Relaxed structures from a DFT study of CH3CNHCH3 adsorbed on Ru(10-15)

They can include metastable forms and reference structures, such as a clean host or a free molecule. Learned potentials proposed many of the starting structures, and made any amorphous part.

A slab (C3H7NRu80), relaxed in rev-vdW-DF2 with the first 40 atoms held:
91
Lattice="12.5651 0 0 -1.1695 10.7792 0 0 0 25" pbc="T T F"
Ru 6.883 0.747 6
Ru 6.591 3.442 6
Ru 6.299 6.136 6
Ru 6.006 8.831 6
Ru 0.308 0.034 6.134
Ru 0.016 2.728 6.134
Ru -0.276 5.423 6.134
Ru -0.569 8.118 6.134
Ru 4.544 1.856 6.803
Ru 4.252 4.551 6.803
Ru 3.96 7.246 6.803
Ru 3.667 9.941 6.803
Ru 10.535 1.143 6.937
Ru 10.242 3.838 6.937
Ru 9.95 6.533 6.937
Ru 9.657 9.227 6.937
Ru 2.498 0.271 7.607
Ru 2.205 2.966 7.607
Ru 1.913 5.661 7.607
Ru 1.621 8.355 7.607
Ru 8.196 2.252 7.741
Ru 7.903 4.947 7.741
Ru 7.611 7.642 7.741
Ru 7.318 10.337 7.741
Ru 0.159 1.381 8.411
Ru -0.134 4.075 8.411
Ru -0.426 6.77 8.411
Ru -0.718 9.465 8.411
Ru 6.149 0.667 8.544
Ru 5.857 3.362 8.544
Ru 5.564 6.057 8.544
Ru 5.272 8.752 8.544
Ru 10.385 2.49 9.214
Ru 10.092 5.185 9.214
Ru 9.8 7.88 9.214
Ru 9.508 10.574 9.214
Ru 3.81 1.777 9.348
Ru 3.518 4.471 9.348
Ru 3.225 7.166 9.348
Ru 2.933 9.861 9.348
Ru 8.353 0.907 10.014
Ru 8.054 3.605 10.008
Ru 7.763 6.296 10.011
Ru 7.47 8.99 10.01
Ru 1.766 0.195 10.112
Ru 1.471 2.888 10.11
Ru 1.182 5.582 10.112
Ru 0.886 8.272 10.107
Ru 6.001 2.016 10.791
Ru 5.711 4.706 10.792
Ru 5.415 7.41 10.792
Ru 5.11 10.104 10.814
Ru 11.967 1.299 10.934
Ru 11.676 3.997 10.934
Ru 11.379 6.688 10.936
Ru 11.092 9.382 10.931
Ru 3.934 0.428 11.616
Ru 3.335 5.817 11.65
Ru 3.033 8.511 11.634
Ru 9.623 2.414 11.748
Ru 3.63 3.114 11.654
Ru 9.335 5.104 11.742
Ru 9.049 7.795 11.738
Ru 8.743 10.492 11.744
Ru 1.579 1.531 12.323
Ru 1.28 4.232 12.326
Ru 0.991 6.923 12.323
Ru 0.691 9.615 12.312
Ru 7.599 0.831 12.454
Ru 7.254 3.506 12.48
Ru 6.958 6.216 12.469
Ru 6.663 8.908 12.474
Ru 11.887 2.653 13.078
Ru 11.599 5.349 13.081
Ru 11.306 8.048 13.08
Ru 11.011 10.735 13.08
Ru 5.024 4.639 13.229
Ru 4.736 7.33 13.22
Ru 5.295 2.03 13.298
Ru 4.477 10.006 13.308
H 2.246 10.777 14.476
C 5.354 0.653 14.818
N 3.117 10.507 14.956
H 7.121 1.481 15.714
H 2.146 8.907 15.876
C 6.274 0.845 15.998
C 2.896 9.666 16.139
H 3.826 9.161 16.424
H 5.512 10.674 16.383
H 5.733 1.344 16.823
H 2.529 10.267 16.986

A slab (C3H7NRu80), relaxed in rev-vdW-DF2 with the first 40 atoms held:
91
Lattice="12.5651 0 0 -1.1695 10.7792 0 0 0 25" pbc="T T F"
Ru 6.883 0.747 6
Ru 6.591 3.442 6
Ru 6.299 6.136 6
Ru 6.006 8.831 6
Ru 0.308 0.034 6.134
Ru 0.016 2.728 6.134
Ru -0.276 5.423 6.134
Ru -0.569 8.118 6.134
Ru 4.544 1.856 6.803
Ru 4.252 4.551 6.803
Ru 3.96 7.246 6.803
Ru 3.667 9.941 6.803
Ru 10.535 1.143 6.937
Ru 10.242 3.838 6.937
Ru 9.95 6.533 6.937
Ru 9.657 9.227 6.937
Ru 2.498 0.271 7.607
Ru 2.205 2.966 7.607
Ru 1.913 5.661 7.607
Ru 1.621 8.355 7.607
Ru 8.196 2.252 7.741
Ru 7.903 4.947 7.741
Ru 7.611 7.642 7.741
Ru 7.318 10.337 7.741
Ru 0.159 1.381 8.411
Ru -0.134 4.075 8.411
Ru -0.426 6.77 8.411
Ru -0.718 9.465 8.411
Ru 6.149 0.667 8.544
Ru 5.857 3.362 8.544
Ru 5.564 6.057 8.544
Ru 5.272 8.752 8.544
Ru 10.385 2.49 9.214
Ru 10.092 5.185 9.214
Ru 9.8 7.88 9.214
Ru 9.508 10.574 9.214
Ru 3.81 1.777 9.348
Ru 3.518 4.471 9.348
Ru 3.225 7.166 9.348
Ru 2.933 9.861 9.348
Ru 8.346 0.909 10.007
Ru 8.059 3.601 10.012
Ru 7.76 6.291 10.006
Ru 7.473 8.99 10.008
Ru 1.762 0.196 10.112
Ru 1.476 2.888 10.116
Ru 1.182 5.585 10.114
Ru 0.888 8.275 10.119
Ru 6.004 2.017 10.794
Ru 5.71 4.713 10.796
Ru 5.418 7.404 10.795
Ru 5.123 10.099 10.795
Ru 11.968 1.303 10.944
Ru 11.672 3.99 10.94
Ru 11.38 6.68 10.916
Ru 11.098 9.38 10.944
Ru 3.925 0.427 11.65
Ru 3.633 3.124 11.644
Ru 3.342 5.818 11.645
Ru 3.047 8.51 11.646
Ru 9.632 2.401 11.747
Ru 9.342 5.114 11.744
Ru 9.05 7.79 11.717
Ru 8.742 10.491 11.723
Ru 1.605 1.568 12.318
Ru 1.283 4.232 12.322
Ru 0.974 6.929 12.337
Ru 0.733 9.615 12.306
Ru 7.552 0.819 12.47
Ru 7.254 3.515 12.473
Ru 6.965 6.21 12.471
Ru 6.667 8.907 12.47
Ru 11.902 2.67 13.085
Ru 11.589 5.346 13.088
Ru 11.325 8.099 13.138
Ru 10.995 10.735 13.143
Ru 5.321 1.943 13.231
Ru 5.029 4.636 13.231
Ru 4.738 7.331 13.229
Ru 4.445 10.027 13.231
C 10.679 9.251 14.696
H 8.785 8.271 14.903
H -0.037 10.048 15.161
N -1.035 10.268 15.205
C 9.404 8.993 15.45
H 8.798 9.905 15.593
H 11.36 0.81 16.167
C 12.346 0.363 16.336
H 0.528 1.165 16.391
H 9.63 8.571 16.447
H 11.166 10.577 17.281

A slab (C3H7NRu80), relaxed in rev-vdW-DF2 with the first 40 atoms held:
91
Lattice="12.5651 0 0 -1.1695 10.7792 0 0 0 25" pbc="T T F"
Ru 6.883 0.747 6
Ru 6.591 3.442 6
Ru 6.299 6.136 6
Ru 6.006 8.831 6
Ru 0.308 0.034 6.134
Ru 0.016 2.728 6.134
Ru -0.276 5.423 6.134
Ru -0.569 8.118 6.134
Ru 4.544 1.856 6.803
Ru 4.252 4.551 6.803
Ru 3.96 7.246 6.803
Ru 3.667 9.941 6.803
Ru 10.535 1.143 6.937
Ru 10.242 3.838 6.937
Ru 9.95 6.533 6.937
Ru 9.657 9.227 6.937
Ru 2.498 0.271 7.607
Ru 2.205 2.966 7.607
Ru 1.913 5.661 7.607
Ru 1.621 8.355 7.607
Ru 8.196 2.252 7.741
Ru 7.903 4.947 7.741
Ru 7.611 7.642 7.741
Ru 7.318 10.337 7.741
Ru 0.159 1.381 8.411
Ru -0.134 4.075 8.411
Ru -0.426 6.77 8.411
Ru -0.718 9.465 8.411
Ru 6.149 0.667 8.544
Ru 5.857 3.362 8.544
Ru 5.564 6.057 8.544
Ru 5.272 8.752 8.544
Ru 10.385 2.49 9.214
Ru 10.092 5.185 9.214
Ru 9.8 7.88 9.214
Ru 9.508 10.574 9.214
Ru 3.81 1.777 9.348
Ru 3.518 4.471 9.348
Ru 3.225 7.166 9.348
Ru 2.933 9.861 9.348
Ru 8.349 0.904 10.009
Ru 8.057 3.598 10.012
Ru 7.758 6.295 10.01
Ru 7.469 8.991 10.008
Ru 1.769 0.19 10.112
Ru 1.474 2.884 10.112
Ru 1.178 5.58 10.109
Ru 0.888 8.277 10.109
Ru 5.999 2.019 10.791
Ru 5.707 4.704 10.807
Ru 5.409 7.405 10.789
Ru 5.128 10.092 10.793
Ru 11.968 1.298 10.933
Ru 11.679 3.991 10.932
Ru 11.382 6.689 10.931
Ru 11.093 9.385 10.933
Ru 3.334 5.827 11.607
Ru 3.047 8.505 11.648
Ru 3.93 0.434 11.659
Ru 9.626 2.407 11.747
Ru 3.628 3.122 11.65
Ru 9.325 5.107 11.746
Ru 9.037 7.797 11.745
Ru 8.753 10.49 11.739
Ru 1.578 1.534 12.327
Ru 1.286 4.229 12.318
Ru 0.987 6.922 12.315
Ru 0.699 9.62 12.325
Ru 6.999 6.213 12.45
Ru 7.553 0.82 12.468
Ru 7.294 3.497 12.467
Ru 6.668 8.889 12.482
Ru 11.888 2.654 13.078
Ru 11.591 5.348 13.078
Ru 11.301 8.042 13.077
Ru 11.014 10.737 13.079
Ru 5.332 1.932 13.225
Ru 4.451 10.02 13.229
Ru 4.985 4.586 13.291
Ru 4.726 7.397 13.303
C 4.539 6.012 14.778
H 2.494 6.617 15.047
H 6.536 5.632 15.169
N 5.606 5.215 15.279
C 3.256 6.022 15.571
H 2.831 5.013 15.714
H 4.594 3.739 16.401
H 6.372 3.695 16.49
C 5.497 4.356 16.467
H 3.424 6.475 16.565
H 5.462 4.96 17.389

A slab (C3H7NRu80), relaxed in rev-vdW-DF2 with the first 40 atoms held:
91
Lattice="12.5651 0 0 -1.1695 10.7792 0 0 0 25" pbc="T T F"
Ru 6.883 0.747 6
Ru 6.591 3.442 6
Ru 6.299 6.136 6
Ru 6.006 8.831 6
Ru 0.308 0.034 6.134
Ru 0.016 2.728 6.134
Ru -0.276 5.423 6.134
Ru -0.569 8.118 6.134
Ru 4.544 1.856 6.803
Ru 4.252 4.551 6.803
Ru 3.96 7.246 6.803
Ru 3.667 9.941 6.803
Ru 10.535 1.143 6.937
Ru 10.242 3.838 6.937
Ru 9.95 6.533 6.937
Ru 9.657 9.227 6.937
Ru 2.498 0.271 7.607
Ru 2.205 2.966 7.607
Ru 1.913 5.661 7.607
Ru 1.621 8.355 7.607
Ru 8.196 2.252 7.741
Ru 7.903 4.947 7.741
Ru 7.611 7.642 7.741
Ru 7.318 10.337 7.741
Ru 0.159 1.381 8.411
Ru -0.134 4.075 8.411
Ru -0.426 6.77 8.411
Ru -0.718 9.465 8.411
Ru 6.149 0.667 8.544
Ru 5.857 3.362 8.544
Ru 5.564 6.057 8.544
Ru 5.272 8.752 8.544
Ru 10.385 2.49 9.214
Ru 10.092 5.185 9.214
Ru 9.8 7.88 9.214
Ru 9.508 10.574 9.214
Ru 3.81 1.777 9.348
Ru 3.518 4.471 9.348
Ru 3.225 7.166 9.348
Ru 2.933 9.861 9.348
Ru 8.348 0.906 10.009
Ru 8.054 3.599 10.007
Ru 7.764 6.29 10.011
Ru 7.466 8.995 10.009
Ru 1.767 0.188 10.122
Ru 1.475 2.89 10.117
Ru 1.181 5.577 10.115
Ru 0.887 8.281 10.112
Ru 6.002 2.017 10.797
Ru 5.713 4.71 10.795
Ru 5.417 7.405 10.796
Ru 5.126 10.101 10.794
Ru 11.965 1.298 10.932
Ru 11.672 3.982 10.918
Ru 11.096 9.38 10.932
Ru 11.389 6.695 10.954
Ru 3.92 0.428 11.647
Ru 3.635 3.121 11.647
Ru 3.342 5.814 11.645
Ru 3.051 8.512 11.65
Ru 9.632 2.415 11.739
Ru 9.352 5.101 11.731
Ru 9.038 7.805 11.708
Ru 8.75 10.494 11.74
Ru 1.568 1.535 12.326
Ru 1.269 4.239 12.334
Ru 1.032 6.921 12.309
Ru 0.701 9.617 12.333
Ru 7.549 0.818 12.473
Ru 7.26 3.517 12.472
Ru 6.965 6.213 12.477
Ru 6.673 8.905 12.472
Ru 11.873 2.649 13.087
Ru 11.638 5.394 13.143
Ru 11.003 10.745 13.08
Ru 5.32 1.941 13.23
Ru 5.033 4.635 13.229
Ru 4.741 7.331 13.23
Ru 11.281 8.03 13.162
Ru 4.444 10.028 13.23
H 9.328 6.906 14.397
C 11.334 6.567 14.786
N 10.145 7.326 14.867
H 0.625 6.079 15.737
H 8.899 8.775 15.699
C -0.317 6.587 15.979
C 9.774 8.186 16.002
H 10.597 8.868 16.246
H -0.072 7.609 16.315
H 11.779 6.054 16.826
H 9.526 7.577 16.885

A slab (C3H7NRu80), relaxed in rev-vdW-DF2 with the first 40 atoms held:
91
Lattice="12.5651 0 0 -1.1695 10.7792 0 0 0 25" pbc="T T F"
Ru 6.883 0.747 6
Ru 6.591 3.442 6
Ru 6.299 6.136 6
Ru 6.006 8.831 6
Ru 0.308 0.034 6.134
Ru 0.016 2.728 6.134
Ru -0.276 5.423 6.134
Ru -0.569 8.118 6.134
Ru 4.544 1.856 6.803
Ru 4.252 4.551 6.803
Ru 3.96 7.246 6.803
Ru 3.667 9.941 6.803
Ru 10.535 1.143 6.937
Ru 10.242 3.838 6.937
Ru 9.95 6.533 6.937
Ru 9.657 9.227 6.937
Ru 2.498 0.271 7.607
Ru 2.205 2.966 7.607
Ru 1.913 5.661 7.607
Ru 1.621 8.355 7.607
Ru 8.196 2.252 7.741
Ru 7.903 4.947 7.741
Ru 7.611 7.642 7.741
Ru 7.318 10.337 7.741
Ru 0.159 1.381 8.411
Ru -0.134 4.075 8.411
Ru -0.426 6.77 8.411
Ru -0.718 9.465 8.411
Ru 6.149 0.667 8.544
Ru 5.857 3.362 8.544
Ru 5.564 6.057 8.544
Ru 5.272 8.752 8.544
Ru 10.385 2.49 9.214
Ru 10.092 5.185 9.214
Ru 9.8 7.88 9.214
Ru 9.508 10.574 9.214
Ru 3.81 1.777 9.348
Ru 3.518 4.471 9.348
Ru 3.225 7.166 9.348
Ru 2.933 9.861 9.348
Ru 8.349 0.908 10.008
Ru 8.054 3.601 10.008
Ru 7.762 6.296 10.015
Ru 7.471 8.993 10.011
Ru 1.768 0.192 10.112
Ru 1.473 2.884 10.108
Ru 1.179 5.582 10.109
Ru 0.889 8.278 10.112
Ru 6.004 2.024 10.793
Ru 5.703 4.707 10.791
Ru 5.414 7.412 10.805
Ru 5.122 10.095 10.791
Ru 11.968 1.3 10.934
Ru 11.677 3.993 10.931
Ru 11.383 6.688 10.933
Ru 11.093 9.385 10.931
Ru 3.632 3.125 11.647
Ru 3.338 5.806 11.608
Ru 3.931 0.419 11.659
Ru 9.628 2.411 11.742
Ru 9.332 5.103 11.744
Ru 9.037 7.794 11.746
Ru 3.046 8.504 11.653
Ru 8.749 10.492 11.746
Ru 1.577 1.53 12.325
Ru 1.285 4.228 12.314
Ru 0.992 6.923 12.318
Ru 0.699 9.618 12.327
Ru 7.553 0.821 12.466
Ru 7.25 3.525 12.48
Ru 6.996 6.213 12.453
Ru 6.703 8.935 12.464
Ru 11.89 2.657 13.078
Ru 11.595 5.347 13.078
Ru 11.3 8.041 13.078
Ru 11.011 10.738 13.078
Ru 5.328 1.944 13.23
Ru 4.452 10.034 13.225
Ru 5.025 4.557 13.3
Ru 4.69 7.364 13.296
C 4.532 5.869 14.774
H 7.254 6.086 14.897
H 2.543 5.028 14.959
N 5.353 6.903 15.313
C 3.256 5.625 15.545
C 6.769 6.713 15.666
H 7.273 7.688 15.704
H 2.752 6.575 15.809
H 4.871 7.465 16.024
H 3.479 5.079 16.48
H 6.852 6.194 16.635
